Relaxed point defects in LiBC (P63/mmc)

Each is one defect in a periodic cell, named by the atoms that it adds and removes. Nearby atoms may have rearranged, and its site needn't be the most stable one. Unless it was free, the lattice is the bulk crystal's, which may come from another functional.

B in place of one Li atom (B33C32Li31, charge +1, atomic moments summing to 0.6 μB), relaxed in r2SCAN+rVV10:
96
Lattice="8.2167 4.7439 0 1.3694 7.1159 -6.9718 1.3694 7.1159 6.9718" pbc="T T T"
B 8.195 11.143 -5.344
C 5.477 7.947 -5.218
C 2.736 7.95 -5.17
B 4.106 8.731 -5.189
B 6.84 8.734 -5.245
C 6.851 10.324 -5.244
Li 4.077 7.116 -3.478
Li 6.846 7.114 -3.46
Li 2.741 9.471 -3.494
Li 5.485 9.473 -3.469
Li 4.108 11.826 -3.52
Li 6.839 11.872 -3.466
Li 9.576 11.909 -3.467
Li 8.155 9.464 -3.441
C 1.384 3.932 -1.77
B 1.376 5.511 -1.766
C 2.757 6.291 -1.751
B 8.221 7.893 -1.765
C 6.852 8.68 -1.763
B 4.115 10.223 -1.767
C 2.746 10.976 -1.845
C 8.221 11.042 -1.753
B 2.743 12.516 -1.797
B 9.586 14.967 -1.769
B 4.124 5.51 -1.711
B 6.885 5.537 -1.658
C 5.504 6.285 -1.679
B 2.744 7.868 -1.744
B 5.49 7.873 -1.728
C 4.123 8.65 -1.742
B 6.843 10.26 -1.742
C 5.474 11.044 -1.712
B 8.206 12.62 -1.733
C 6.833 13.413 -1.703
C 9.588 13.396 -1.736
B 6.841 15.004 -1.704
C 8.226 15.782 -1.723
B 5.471 12.622 -1.635
C 4.056 13.42 -1.505
B 2.744 13.337 -0.334
Li 1.339 2.365 0.022
Li 4.066 2.39 0.038
Li 2.726 4.753 0.013
Li 5.453 4.794 0.033
Li 1.37 7.102 0.007
Li 4.121 7.113 0.023
Li 6.876 7.1 0.03
Li 2.742 9.422 -0.034
Li 5.481 9.467 -0.004
Li 8.221 9.486 -0.007
Li 4.2 11.731 -0.013
Li 6.881 11.855 0.035
Li 8.216 14.207 0.01
Li 5.498 14.269 0.041
Li 9.496 16.475 -0.025
C 2.731 12.749 1.221
B 2.737 11.101 1.569
B 4.12 13.514 1.642
B 1.366 3.983 1.745
B 8.21 6.35 1.746
C 8.206 7.938 1.737
C 4.094 10.333 1.694
B 5.48 11.105 1.736
C 9.587 15.079 1.713
C 2.731 3.201 1.757
B 4.107 3.987 1.762
C 1.361 5.572 1.763
C 4.097 5.573 1.777
C 6.831 5.583 1.783
B 2.735 6.36 1.776
B 5.47 6.363 1.795
C 2.732 7.949 1.779
C 5.465 7.952 1.799
B 4.103 8.74 1.768
B 6.843 8.729 1.759
C 6.838 10.318 1.772
B 8.217 11.104 1.776
C 5.461 12.696 1.754
C 8.212 12.695 1.787
B 6.843 13.479 1.777
B 9.59 13.484 1.766
Li 6.836 7.118 3.492
Li 4.127 7.163 3.486
Li 2.735 9.536 3.472
Li 5.517 9.495 3.518
Li 8.23 9.455 3.457
Li 4.169 11.829 3.541
Li 6.83 11.895 3.484
Li 9.588 11.887 3.495
B 4.114 10.252 5.236
C 5.505 11.036 5.246
C 9.596 13.446 5.216
B 2.712 7.912 5.311
C 4.105 8.665 5.279
B 6.86 10.244 5.323
C 8.283 11.046 5.444

C in place of one B atom (B63C65Li64, charge +1), relaxed in r2SCAN+rVV10:
192
Lattice="-9.5861 2.372 -6.9718 9.5861 -2.372 -6.9718 4.1083 -11.8598 0" pbc="T T T"
C 2.807 -11.037 -12.201
C 5.414 -11.035 -12.201
B 1.401 -10.262 -12.201
C 4.109 -10.281 -12.201
C 4.113 -8.781 -12.2
C 1.38 -8.703 -12.2
B 2.743 -7.941 -12.201
C 2.75 -6.358 -12.2
C 0.007 -6.333 -12.2
B 1.378 -5.55 -12.2
B 4.106 -5.547 -12.2
C 1.372 -3.964 -12.201
B 0.005 -3.169 -12.201
B 2.73 -3.159 -12.201
C 0.005 -1.582 -12.201
C 2.722 -1.568 -12.201
B -1.336 -0.777 -12.201
B 1.345 -0.777 -12.202
Li 0.001 -9.491 -10.45
Li -1.367 -7.115 -10.458
Li 0.003 -4.746 -10.455
Li 2.739 -4.741 -10.452
Li 5.478 -4.742 -10.456
Li 4.109 -2.374 -10.455
Li 6.862 -11.868 -10.427
Li 2.735 -9.487 -10.397
Li 5.483 -9.487 -10.397
Li 1.372 -7.114 -10.448
Li 4.109 -7.097 -10.426
Li 6.847 -7.113 -10.448
Li -1.369 -2.374 -10.449
Li 1.373 -2.374 -10.448
Li -2.752 -0.009 -10.427
Li 0.001 -0.007 -10.396
C 8.216 -12.648 -8.716
B 2.737 -11.07 -8.713
B 5.48 -11.07 -8.713
B 8.217 -11.069 -8.713
C -1.37 -10.275 -8.714
C 1.368 -10.275 -8.712
C 4.107 -10.275 -8.722
C 6.848 -10.274 -8.712
C 9.585 -10.275 -8.715
B -1.369 -8.697 -8.717
B 1.367 -8.696 -8.709
B 4.108 -8.694 -8.714
B 6.849 -8.695 -8.709
C -2.738 -7.902 -8.718
C -0.001 -7.903 -8.715
C 2.737 -7.902 -8.712
C 5.477 -7.902 -8.712
C 8.217 -7.903 -8.713
B -2.737 -6.323 -8.721
B 0 -6.325 -8.715
B 2.737 -6.323 -8.711
B 5.478 -6.323 -8.712
B 8.216 -6.325 -8.715
C -4.109 -5.53 -8.717
C -1.369 -5.531 -8.716
C 1.369 -5.53 -8.713
C 4.107 -5.531 -8.713
C 6.846 -5.531 -8.715
B -4.108 -3.951 -8.718
B -1.37 -3.953 -8.715
B 1.37 -3.953 -8.712
B 4.108 -3.953 -8.714
B 6.847 -3.954 -8.717
C -2.74 -3.159 -8.715
C -0.001 -3.16 -8.713
C 2.739 -3.159 -8.713
C 5.477 -3.159 -8.716
B -5.478 -1.581 -8.716
B -2.74 -1.582 -8.712
B 0 -1.584 -8.709
B 2.739 -1.583 -8.712
B 5.477 -1.582 -8.718
C -4.109 -0.787 -8.714
C -1.37 -0.788 -8.712
C 1.369 -0.788 -8.712
B -4.109 0.79 -8.711
Li 6.85 -11.861 -6.968
Li 9.587 -11.862 -6.979
Li 12.321 -11.859 -7.032
Li -2.724 -9.497 -7.003
Li 0.001 -9.488 -6.971
Li 2.737 -9.486 -6.966
Li 5.479 -9.486 -6.966
Li 8.219 -9.487 -6.972
Li 10.958 -9.486 -6.982
Li -4.103 -7.115 -7.032
Li -1.367 -7.117 -6.981
Li 1.368 -7.114 -6.968
Li 4.109 -7.114 -6.967
Li 6.85 -7.113 -6.97
Li 9.589 -7.118 -6.975
Li -5.477 -4.725 -7.003
Li -2.739 -4.742 -6.981
Li 0.001 -4.744 -6.972
Li 2.74 -4.743 -6.97
Li 5.479 -4.744 -6.973
Li 8.217 -4.746 -6.981
Li -6.847 -2.369 -6.977
Li -4.108 -2.371 -6.974
Li -1.37 -2.374 -6.969
Li 1.372 -2.374 -6.968
Li 4.109 -2.373 -6.973
Li 6.834 -2.381 -7.003
Li -8.213 -0.002 -6.982
Li -5.477 -0.002 -6.974
Li -2.74 -0.001 -6.968
Li 0.001 -0.002 -6.965
B 8.238 -12.648 -5.229
C 2.736 -11.075 -5.229
C 5.48 -11.072 -5.229
C 8.225 -11.072 -5.229
B -1.382 -10.274 -5.229
B 1.363 -10.278 -5.229
B 4.107 -10.277 -5.229
B 6.85 -10.277 -5.229
B 9.588 -10.279 -5.229
C -1.396 -8.697 -5.229
C 1.36 -8.699 -5.229
C 4.11 -8.697 -5.229
C 6.852 -8.699 -5.229
B -2.765 -7.893 -5.23
B -0.014 -7.904 -5.229
B 2.736 -7.904 -5.229
B 5.482 -7.901 -5.229
B 8.222 -7.907 -5.229
C -2.744 -6.334 -5.229
C -0.004 -6.327 -5.229
C 2.743 -6.325 -5.229
C 5.49 -6.319 -5.229
C 8.224 -6.327 -5.229
B -4.107 -5.566 -5.228
B -1.368 -5.533 -5.229
B 1.372 -5.534 -5.229
B 4.117 -5.53 -5.229
B 6.862 -5.521 -5.229
C -4.119 -3.983 -5.229
C -1.369 -3.96 -5.229
C 1.375 -3.956 -5.229
C 4.121 -3.951 -5.229
C 6.871 -3.933 -5.229
B -2.745 -3.177 -5.229
B 0.005 -3.162 -5.229
B 2.749 -3.159 -5.229
B 5.494 -3.156 -5.229
C -5.484 -1.59 -5.229
C -2.745 -1.594 -5.229
C 0.004 -1.584 -5.229
C 2.755 -1.581 -5.229
C 5.513 -1.581 -5.229
B -4.115 -0.795 -5.229
B -1.372 -0.796 -5.229
B 1.378 -0.79 -5.229
C -4.118 0.788 -5.229
Li 6.849 -11.861 -3.49
Li 0 -9.488 -3.487
Li 2.737 -9.486 -3.493
Li 5.48 -9.486 -3.492
Li -1.368 -7.117 -3.477
Li 1.368 -7.114 -3.49
Li 4.109 -7.114 -3.491
Li 6.85 -7.113 -3.488
Li 0.001 -4.744 -3.486
Li 2.74 -4.743 -3.488
Li 5.479 -4.744 -3.485
Li -1.37 -2.374 -3.489
Li 1.372 -2.374 -3.49
Li 4.109 -2.373 -3.485
Li -2.74 -0.001 -3.49
Li 0 -0.002 -3.493
B 2.737 -11.07 -1.745
B 5.48 -11.07 -1.745
C 1.368 -10.275 -1.746
C 4.107 -10.275 -1.736
B 1.367 -8.696 -1.748
B 4.108 -8.694 -1.744
C 2.737 -7.902 -1.745
B 0 -6.325 -1.743
B 2.737 -6.323 -1.747
C 1.368 -5.53 -1.745
C 4.107 -5.531 -1.744
B 1.37 -3.953 -1.745
C -0.001 -3.16 -1.745
C 2.739 -3.159 -1.745
B 0 -1.584 -1.749
B 2.739 -1.583 -1.746
C -1.37 -0.788 -1.746
C 1.369 -0.788 -1.746
Li 0.002 -0.007 -0.061

One C vacancy (B64C63Li64, charge +2), relaxed in r2SCAN+rVV10:
191
Lattice="-9.5861 2.372 -6.9718 9.5861 -2.372 -6.9718 4.1083 -11.8598 0" pbc="T T T"
C 2.743 -11.067 -12.192
C 5.485 -11.067 -12.192
B 1.373 -10.274 -12.201
B 4.114 -10.273 -12.19
C 1.375 -8.695 -12.193
C 4.114 -8.691 -12.192
B 2.744 -7.899 -12.203
C 0.005 -6.321 -12.204
C 2.743 -6.321 -12.205
B 1.374 -5.528 -12.207
C 1.372 -3.95 -12.205
B 0.004 -3.158 -12.204
B 2.743 -3.157 -12.207
C 0.005 -1.577 -12.195
B -1.366 -0.786 -12.203
B 1.375 -0.787 -12.204
Li 6.869 -11.866 -10.516
Li -0.016 -9.482 -10.481
Li 2.72 -9.471 -10.509
Li 5.507 -9.47 -10.511
Li -1.375 -7.11 -10.461
Li 1.365 -7.094 -10.484
Li 4.113 -7.083 -10.518
Li -2.739 -4.737 -10.458
Li -0.001 -4.743 -10.469
Li 2.74 -4.733 -10.474
Li 5.484 -4.729 -10.469
Li -1.374 -2.386 -10.483
Li 1.381 -2.383 -10.485
Li 4.115 -2.369 -10.47
Li -2.756 -0.007 -10.515
Li 0.003 -0.026 -10.507
C 8.212 -12.637 -8.714
B 2.616 -11.137 -8.714
B 5.605 -11.135 -8.715
B 8.224 -11.07 -8.715
C -1.359 -10.268 -8.714
C 1.39 -10.26 -8.715
C 6.829 -10.257 -8.714
C 9.578 -10.266 -8.715
B -1.367 -8.692 -8.715
B 1.357 -8.681 -8.715
B 6.863 -8.677 -8.713
B 4.109 -8.539 -8.716
C -2.733 -7.898 -8.715
C 0.009 -7.898 -8.716
C 2.74 -7.913 -8.714
C 5.476 -7.911 -8.713
C 8.213 -7.897 -8.714
B -2.735 -6.319 -8.715
B 0.005 -6.315 -8.715
B 2.747 -6.304 -8.714
B 5.473 -6.299 -8.715
B 8.216 -6.314 -8.715
C -4.103 -5.523 -8.715
C -1.362 -5.524 -8.715
C 1.374 -5.527 -8.715
C 4.106 -5.524 -8.715
C 6.844 -5.527 -8.715
B -4.108 -3.944 -8.715
B -1.367 -3.948 -8.714
B 1.378 -3.946 -8.715
B 4.111 -3.938 -8.715
B 6.845 -3.944 -8.715
C -5.476 -3.15 -8.715
C 0.005 -3.154 -8.714
C -2.731 -3.15 -8.714
C 2.736 -3.147 -8.714
C 5.476 -3.15 -8.715
B -5.477 -1.575 -8.714
B -2.748 -1.578 -8.714
B 0.004 -1.596 -8.715
B 2.753 -1.573 -8.714
B 5.479 -1.572 -8.715
C -4.1 -0.78 -8.714
C -1.347 -0.777 -8.715
C 1.352 -0.773 -8.715
B -6.843 0.794 -8.714
B -4.113 0.787 -8.715
Li 9.598 -11.856 -6.966
Li 12.331 -11.855 -6.978
Li -2.74 -9.483 -6.977
Li 8.243 -9.479 -6.951
Li 10.966 -9.48 -6.976
Li -4.109 -7.11 -6.979
Li -1.374 -7.108 -6.967
Li 9.597 -7.102 -6.971
Li -5.475 -4.735 -6.979
Li -2.74 -4.739 -6.971
Li 0.001 -4.745 -6.96
Li 2.741 -4.732 -6.954
Li 5.483 -4.728 -6.959
Li 8.221 -4.731 -6.972
Li -6.844 -2.365 -6.979
Li -4.109 -2.371 -6.967
Li 4.115 -2.37 -6.959
Li 6.851 -2.364 -6.975
Li -8.214 0.009 -6.978
Li -5.483 0.002 -6.968
Li 6.87 -11.866 -6.913
Li -0.016 -9.481 -6.948
Li 2.718 -9.469 -6.918
Li 5.504 -9.471 -6.918
Li 1.363 -7.092 -6.943
Li 4.112 -7.083 -6.911
Li 6.861 -7.089 -6.947
Li -1.374 -2.386 -6.947
Li 1.381 -2.384 -6.944
Li -2.756 -0.007 -6.914
Li 0.004 -0.027 -6.923
B 8.223 -12.648 -5.223
C 2.742 -11.067 -5.239
C 5.485 -11.068 -5.238
C 8.225 -11.067 -5.223
B -1.363 -10.276 -5.235
B 1.373 -10.274 -5.229
B 4.114 -10.273 -5.24
B 6.855 -10.275 -5.227
B 9.592 -10.274 -5.228
C -1.362 -8.695 -5.235
C 1.376 -8.695 -5.235
C 4.115 -8.692 -5.236
C 6.853 -8.695 -5.237
B -2.732 -7.902 -5.231
B 0.006 -7.901 -5.23
B 2.744 -7.899 -5.226
B 5.483 -7.898 -5.226
B 8.223 -7.9 -5.231
C -2.734 -6.323 -5.222
C 0.005 -6.322 -5.226
C 2.744 -6.321 -5.225
C 5.482 -6.321 -5.225
C 8.221 -6.322 -5.231
B -4.103 -5.526 -5.231
B -1.364 -5.528 -5.227
B 1.374 -5.528 -5.222
B 4.113 -5.527 -5.22
B 6.851 -5.528 -5.229
C -1.365 -3.951 -5.227
C 1.373 -3.95 -5.225
C 6.851 -3.951 -5.231
C -4.104 -3.949 -5.231
C 4.112 -3.95 -5.225
B -5.474 -3.155 -5.237
B -2.736 -3.156 -5.229
B 0.005 -3.158 -5.225
B 2.743 -3.158 -5.222
B 5.48 -3.159 -5.231
C -5.474 -1.578 -5.232
C -2.736 -1.579 -5.227
C 0.004 -1.578 -5.235
C 2.744 -1.58 -5.226
C 5.482 -1.579 -5.227
B -4.107 -0.787 -5.227
B -1.366 -0.787 -5.227
B 1.375 -0.787 -5.226
C -6.842 0.792 -5.232
C -4.105 0.792 -5.231
Li 6.846 -11.856 -3.481
Li 4.111 -11.85 -3.48
Li 0.013 -9.483 -3.492
Li 2.745 -9.481 -3.481
Li 5.476 -9.483 -3.479
Li -1.342 -7.106 -3.509
Li 1.378 -7.107 -3.484
Li 4.111 -7.108 -3.479
Li -2.724 -4.718 -3.511
Li 0.012 -4.733 -3.488
Li 2.742 -4.737 -3.479
Li 5.475 -4.743 -3.492
Li -1.365 -2.359 -3.485
Li 1.373 -2.364 -3.48
Li 4.104 -2.371 -3.49
Li -2.736 0.007 -3.483
B 2.74 -11.061 -1.743
B 5.481 -11.063 -1.743
C 1.368 -10.267 -1.743
C 4.111 -10.267 -1.743
B 1.368 -8.691 -1.743
B 4.109 -8.688 -1.743
C 2.737 -7.896 -1.743
B 0.001 -6.319 -1.743
B 2.739 -6.318 -1.743
C 1.368 -5.525 -1.743
B 1.368 -3.946 -1.743
C -0.002 -3.152 -1.743
C 2.741 -3.153 -1.743
B 0.001 -1.573 -1.743
C -1.37 -0.78 -1.743
C 1.374 -0.781 -1.743
Li 4.111 -11.85 -0.006

One Li vacancy (B64C64Li63, charge -1), relaxed in r2SCAN+rVV10:
191
Lattice="-9.5861 2.372 -6.9718 9.5861 -2.372 -6.9718 4.1083 -11.8598 0" pbc="T T T"
C 5.482 -11.072 -12.15
B 1.378 -10.283 -12.182
B 4.11 -10.295 -12.184
C 1.372 -8.702 -12.196
C 4.11 -8.707 -12.207
B 2.741 -7.912 -12.206
C 0.003 -6.327 -12.198
C 2.743 -6.331 -12.206
B 1.374 -5.535 -12.201
C 1.372 -3.958 -12.197
B 0.003 -3.155 -12.182
B 2.736 -3.16 -12.207
C 0.002 -1.587 -12.15
B -1.354 -0.782 -12.186
B 1.357 -0.783 -12.185
C 2.74 -11.071 -12.15
Li 6.843 -11.856 -10.46
Li -0.005 -9.487 -10.455
Li 2.738 -9.492 -10.462
Li 5.478 -9.493 -10.461
Li -1.373 -7.118 -10.453
Li 1.37 -7.118 -10.461
Li 4.109 -7.119 -10.465
Li 0 -4.744 -10.457
Li 2.739 -4.74 -10.464
Li 5.477 -4.744 -10.462
Li -1.363 -2.369 -10.462
Li 1.366 -2.368 -10.462
Li 4.109 -2.368 -10.461
Li -2.734 0.004 -10.462
Li 0 0.001 -10.465
C 10.96 -12.65 -8.707
C 8.218 -12.645 -8.71
B 2.737 -11.067 -8.708
B 5.477 -11.067 -8.706
B 8.217 -11.068 -8.707
C -1.372 -10.274 -8.718
C 1.367 -10.272 -8.708
C 4.107 -10.273 -8.706
C 6.846 -10.273 -8.706
C 9.587 -10.276 -8.708
B -1.377 -8.698 -8.709
B 1.367 -8.695 -8.711
B 4.108 -8.695 -8.712
B 6.848 -8.695 -8.71
B 9.585 -8.697 -8.708
C -2.748 -7.905 -8.707
C -0.005 -7.902 -8.71
C 2.737 -7.901 -8.714
C 5.478 -7.902 -8.712
C 8.217 -7.9 -8.71
B -2.745 -6.327 -8.71
B -0.002 -6.325 -8.711
B 2.739 -6.323 -8.716
B 5.478 -6.323 -8.717
B 8.216 -6.319 -8.71
C -4.111 -5.531 -8.72
C -1.372 -5.532 -8.711
C 1.368 -5.53 -8.713
C 4.108 -5.529 -8.719
C 6.846 -5.53 -8.719
B -4.11 -3.955 -8.718
B -1.371 -3.953 -8.711
B 1.368 -3.951 -8.712
B 4.109 -3.95 -8.718
B 6.853 -3.949 -8.734
C -2.741 -3.158 -8.713
C -0.002 -3.158 -8.709
C 2.737 -3.157 -8.713
C 5.477 -3.158 -8.72
B -5.482 -1.582 -8.718
B -2.741 -1.58 -8.713
B -0.001 -1.579 -8.707
B 2.74 -1.579 -8.711
B 5.481 -1.582 -8.71
C -4.112 -0.786 -8.716
C -1.372 -0.786 -8.706
C 1.369 -0.786 -8.705
B -4.111 0.793 -8.714
Li 6.852 -11.861 -6.97
Li 9.605 -11.868 -6.965
Li 12.366 -11.931 -6.972
Li -2.821 -9.488 -6.972
Li -0.015 -9.488 -6.971
Li 2.737 -9.487 -6.972
Li 5.48 -9.486 -6.971
Li 8.221 -9.486 -6.968
Li 10.962 -9.495 -6.97
Li -4.149 -7.187 -6.972
Li -1.388 -7.126 -6.965
Li 1.366 -7.116 -6.97
Li 4.111 -7.113 -6.973
Li 6.856 -7.103 -6.971
Li 9.588 -7.098 -6.965
Li -5.479 -4.762 -6.979
Li -2.747 -4.756 -6.972
Li -0.003 -4.746 -6.97
Li 2.743 -4.743 -6.973
Li 5.496 -4.734 -6.979
Li 8.258 -4.673 -6.971
Li -6.854 -2.365 -6.974
Li -4.113 -2.374 -6.976
Li -1.372 -2.374 -6.973
Li 1.372 -2.372 -6.972
Li 4.123 -2.372 -6.973
Li 6.929 -2.372 -6.972
Li -5.496 0.009 -6.979
Li -2.744 0.001 -6.974
Li 0 0 -6.972
Li -8.258 0.071 -6.971
B 8.22 -12.653 -5.229
C 2.74 -11.074 -5.239
C 5.48 -11.074 -5.237
C 8.221 -11.073 -5.227
B -1.373 -10.278 -5.234
B 1.369 -10.281 -5.233
B 4.11 -10.28 -5.236
B 6.85 -10.28 -5.231
B 9.59 -10.278 -5.226
C -1.369 -8.702 -5.224
C 1.371 -8.703 -5.23
C 4.111 -8.702 -5.235
C 6.849 -8.701 -5.231
B -2.744 -7.911 -5.21
B 0 -7.91 -5.226
B 2.74 -7.909 -5.232
B 5.48 -7.906 -5.232
B 8.218 -7.905 -5.226
C -2.737 -6.33 -5.225
C 0.001 -6.331 -5.225
C 2.741 -6.33 -5.231
C 5.481 -6.327 -5.233
C 8.22 -6.328 -5.224
B -4.107 -5.541 -5.234
B -1.37 -5.536 -5.227
B 1.37 -5.537 -5.227
B 4.111 -5.535 -5.233
B 6.854 -5.532 -5.234
C -4.109 -3.96 -5.234
C -1.369 -3.958 -5.232
C 1.372 -3.959 -5.23
C 4.114 -3.958 -5.234
C 6.856 -3.954 -5.237
B -5.476 -3.163 -5.236
B -2.74 -3.165 -5.234
B 0.001 -3.164 -5.232
B 2.742 -3.165 -5.233
B 5.485 -3.162 -5.235
C -5.478 -1.584 -5.236
C -2.738 -1.587 -5.238
C 0.002 -1.587 -5.238
C 2.742 -1.587 -5.235
C 5.481 -1.586 -5.225
B -4.108 -0.792 -5.236
B -1.369 -0.792 -5.238
B 1.371 -0.793 -5.236
C -6.851 0.79 -5.237
C -4.11 0.785 -5.234
Li 6.842 -11.863 -3.482
Li -0.001 -9.491 -3.483
Li 2.743 -9.492 -3.482
Li 5.472 -9.491 -3.482
Li -1.368 -7.116 -3.481
Li 1.37 -7.12 -3.48
Li 4.108 -7.115 -3.486
Li 6.847 -7.116 -3.486
Li -2.739 -4.744 -3.486
Li -0.001 -4.741 -3.479
Li 2.738 -4.741 -3.483
Li 5.482 -4.742 -3.49
Li -1.37 -2.367 -3.483
Li 1.37 -2.368 -3.482
Li 4.113 -2.373 -3.489
Li -2.735 -0.004 -3.484
Li 0 -0.001 -3.479
B 2.752 -11.077 -1.759
B 5.462 -11.077 -1.758
C 4.107 -10.272 -1.794
B 4.106 -8.704 -1.763
B -0.002 -1.565 -1.759
B 2.731 -1.577 -1.762
C -1.373 -0.788 -1.794
C 1.369 -0.789 -1.794
B 1.373 -8.7 -1.737
C 2.737 -7.902 -1.747
B 2.735 -6.325 -1.743
C 1.365 -5.53 -1.738
C 4.106 -5.532 -1.746
B 1.367 -3.949 -1.738
C -0.001 -3.152 -1.737
C 2.736 -3.158 -1.748

B in place of one C atom (B65C63Li64, charge -1), relaxed in r2SCAN+rVV10:
192
Lattice="-9.5861 2.372 -6.9718 9.5861 -2.372 -6.9718 4.1083 -11.8598 0" pbc="T T T"
Li -0.001 -0.001 -13.94
C 2.74 -11.074 -12.213
C 5.478 -11.074 -12.213
B 1.372 -10.28 -12.2
B 4.108 -10.28 -12.204
C 1.37 -8.702 -12.205
C 4.109 -8.702 -12.214
B 2.74 -7.911 -12.201
C 2.739 -6.331 -12.199
B 1.37 -5.536 -12.199
B 4.108 -5.537 -12.198
C 1.37 -3.958 -12.199
B -0.001 -3.163 -12.201
B 2.739 -3.163 -12.199
C 0 -1.587 -12.204
C 2.738 -1.586 -12.2
B -1.368 -0.789 -12.2
B 1.367 -0.789 -12.2
Li 0.003 -9.49 -10.452
Li -1.371 -7.118 -10.458
Li 1.371 -7.123 -10.451
Li 6.843 -7.123 -10.451
Li -0.002 -4.745 -10.456
Li 2.74 -4.743 -10.454
Li 5.479 -4.743 -10.457
Li -1.37 -2.368 -10.451
Li 1.366 -2.366 -10.45
Li 4.112 -2.372 -10.457
Li 6.843 -11.859 -10.442
Li 4.107 -11.843 -10.393
Li 2.752 -9.496 -10.392
Li 5.461 -9.496 -10.392
Li 4.108 -7.124 -10.441
Li -2.737 0 -10.442
C 8.228 -12.654 -8.715
B 2.681 -11.102 -8.714
B 5.53 -11.101 -8.714
B 8.24 -11.07 -8.715
C -1.393 -10.276 -8.715
C 1.325 -10.283 -8.715
B 4.106 -10.277 -8.715
C 6.886 -10.28 -8.715
C 9.602 -10.276 -8.715
B -1.381 -8.698 -8.715
B 1.355 -8.695 -8.715
B 6.857 -8.693 -8.714
B 4.105 -8.636 -8.715
C -2.746 -7.903 -8.715
C -0.013 -7.901 -8.715
C 2.719 -7.869 -8.715
C 5.492 -7.869 -8.715
C 8.226 -7.9 -8.715
B -2.746 -6.328 -8.714
B -0.01 -6.325 -8.714
B 2.724 -6.308 -8.715
B 5.491 -6.307 -8.715
B 8.22 -6.322 -8.715
C -4.114 -5.537 -8.714
C -1.378 -5.535 -8.714
C 1.356 -5.523 -8.714
C 4.109 -5.524 -8.715
C 6.856 -5.518 -8.715
B -4.118 -3.963 -8.714
B -1.378 -3.96 -8.715
B 1.364 -3.953 -8.714
B 4.112 -3.956 -8.715
B 6.854 -3.946 -8.715
C -2.753 -3.177 -8.714
C -0.007 -3.167 -8.715
C 2.743 -3.171 -8.715
C 5.483 -3.159 -8.715
B -5.486 -1.585 -8.715
B -2.757 -1.605 -8.715
B -0.006 -1.592 -8.714
B 2.749 -1.601 -8.714
B 5.484 -1.583 -8.715
C -4.124 -0.795 -8.715
C -1.4 -0.82 -8.715
C 1.39 -0.819 -8.714
B -4.139 0.79 -8.715
Li 6.843 -11.858 -6.987
Li 9.588 -11.862 -6.97
Li 12.326 -11.862 -6.967
Li 4.106 -11.843 -7.036
Li -2.742 -9.489 -6.968
Li 0.004 -9.49 -6.977
Li 2.753 -9.497 -7.038
Li 5.461 -9.496 -7.037
Li 8.21 -9.491 -6.977
Li 10.953 -9.491 -6.97
Li -4.109 -7.118 -6.968
Li -1.371 -7.118 -6.971
Li 1.371 -7.123 -6.979
Li 4.108 -7.125 -6.989
Li 6.844 -7.123 -6.978
Li 9.583 -7.118 -6.971
Li -5.48 -4.749 -6.967
Li -2.742 -4.747 -6.971
Li -0.002 -4.745 -6.973
Li 2.74 -4.743 -6.975
Li 5.478 -4.744 -6.972
Li 8.217 -4.746 -6.97
Li -6.85 -2.375 -6.969
Li -4.114 -2.375 -6.971
Li -1.37 -2.368 -6.978
Li 1.366 -2.366 -6.979
Li 4.111 -2.372 -6.972
Li 6.851 -2.371 -6.968
Li -8.221 -0.001 -6.969
Li -5.482 -0.002 -6.971
Li -2.737 0 -6.987
B 8.216 -12.652 -5.23
C 2.74 -11.073 -5.216
C 5.478 -11.074 -5.216
C 8.216 -11.075 -5.23
B -1.37 -10.28 -5.227
B 1.372 -10.28 -5.229
B 4.109 -10.28 -5.225
B 6.845 -10.28 -5.229
B 9.586 -10.281 -5.231
C -1.37 -8.703 -5.227
C 1.37 -8.702 -5.225
C 4.109 -8.702 -5.216
C 6.848 -8.702 -5.225
C 9.587 -8.703 -5.228
B -2.741 -7.908 -5.228
B 0 -7.91 -5.227
B 2.74 -7.911 -5.229
B 5.477 -7.911 -5.229
B 8.216 -7.909 -5.226
C -2.738 -6.33 -5.233
C 0.001 -6.331 -5.229
C 2.739 -6.331 -5.23
C 5.478 -6.331 -5.229
C 8.216 -6.33 -5.228
B -4.109 -5.539 -5.229
B -1.37 -5.537 -5.232
B 1.37 -5.536 -5.23
B 4.108 -5.537 -5.232
B 6.847 -5.536 -5.229
C -4.108 -3.959 -5.229
C -1.37 -3.958 -5.23
C 1.37 -3.958 -5.23
C 4.109 -3.959 -5.229
C 6.848 -3.957 -5.228
B -2.74 -3.164 -5.229
B -0.001 -3.163 -5.228
B 2.739 -3.164 -5.23
B 5.478 -3.163 -5.227
C -5.477 -1.587 -5.228
C -2.738 -1.585 -5.23
C 0 -1.587 -5.225
C 2.738 -1.586 -5.229
C 5.479 -1.586 -5.228
B -4.108 -0.791 -5.231
B -1.368 -0.789 -5.23
B 1.367 -0.789 -5.229
C -4.107 0.786 -5.23
Li 6.844 -11.861 -3.489
Li 0.002 -9.49 -3.487
Li 2.74 -9.49 -3.49
Li 5.477 -9.49 -3.49
Li -1.376 -7.119 -3.48
Li 1.367 -7.119 -3.487
Li 4.105 -7.121 -3.49
Li 6.844 -7.119 -3.487
Li -0.003 -4.746 -3.487
Li 2.736 -4.747 -3.489
Li 5.472 -4.747 -3.486
Li -1.37 -2.373 -3.487
Li 1.365 -2.374 -3.489
Li 4.104 -2.374 -3.487
Li -2.735 0.001 -3.49
Li -0.001 -0.001 -3.49
B 2.741 -11.066 -1.742
B 5.474 -11.069 -1.743
C 1.373 -10.275 -1.742
C 4.108 -10.276 -1.743
B 1.379 -8.698 -1.742
B 4.107 -8.7 -1.742
C 2.742 -7.904 -1.743
B 0.007 -6.326 -1.743
B 2.737 -6.327 -1.743
C 1.37 -5.53 -1.743
C 4.101 -5.536 -1.743
B 1.368 -3.952 -1.743
C -0.001 -3.159 -1.743
C 2.732 -3.161 -1.743
B -0.002 -1.581 -1.743
B 2.725 -1.582 -1.743
C -1.366 -0.782 -1.743
C 1.36 -0.786 -1.743
